Relaxed structures: P-6m2 WC(10-10) on P4/mmm MnPt(001)

2 cells of WC(10-10) on 1 of MnPt(001), with [1-21-3] along [110]; the film is strained by −0.3% and −2.7% in the plane and +0.9% along its normal. The learned potential PET-MAD placed the film on the substrate, for up to three pairs of terminations. DFT then relaxed up to 6 Å on each side of the interface, with the rest of the substrate held and the rest of the film rigid, and the same atoms of each slab alone.

The interface (10 C, 8 Mn, 8 Pt and 10 W atoms), relaxed in r2SCAN+rVV10:
36
Lattice="3.9959 0 0 0 3.9959 0 0 0 38.4" pbc="T T F"
Pt 1.998 0 6.569
Pt 0 1.998 6.569
Mn 0 0 8.394
Mn 1.998 1.998 8.394
Pt 1.998 0 10.218
Pt 0 1.998 10.218
Mn 0 0 12.042
Mn 1.998 1.998 12.042
Pt 1.998 0 13.867
Pt 0 1.998 13.867
Mn 0.001 0 15.691
Mn 1.998 1.998 15.691
Pt 1.999 0 17.521
Pt 0.001 1.998 17.521
Mn 0.002 0 19.357
Mn 2 1.998 19.357
C 1.001 1 20.873
C 2.999 2.998 20.873
W 2.999 1 21.737
W 1.001 2.998 21.737
C 2 0.001 23.407
C 0.002 1.998 23.407
W 0.002 0.001 24.27
W 2 1.999 24.27
C 1.002 0.999 25.949
C 2.999 2.997 25.949
W 2.998 1.002 26.805
W 1 3 26.805
C 1.996 0 28.487
C 3.994 1.998 28.487
W 3.995 0.003 29.353
W 1.998 2.001 29.353
C 0.997 1.002 31.056
C 2.995 2.999 31.056
W 2.997 1.004 31.817
W 0.999 3.002 31.817

The strained slab of P-6m2 WC(10-10) alone (10 C and 10 W atoms), relaxed in r2SCAN+rVV10:
20
Lattice="3.9959 0 0 0 3.9959 0 0 0 24" pbc="T T F"
C 0.996 1.001 6.618
C 2.994 2.999 6.618
W 2.994 1.001 7.256
W 0.996 2.999 7.256
C 1.995 0.002 8.964
C 3.993 2 8.964
W 3.993 0.002 9.816
W 1.995 2 9.816
C 0.997 1 11.504
C 2.994 2.998 11.504
W 2.993 1.003 12.36
W 0.995 3.001 12.36
C 1.991 0.002 14.042
C 3.989 1.999 14.042
W 3.99 0.005 14.908
W 1.992 2.003 14.908
C 0.992 1.003 16.611
C 2.99 3.001 16.611
W 2.992 1.005 17.372
W 0.994 3.003 17.372
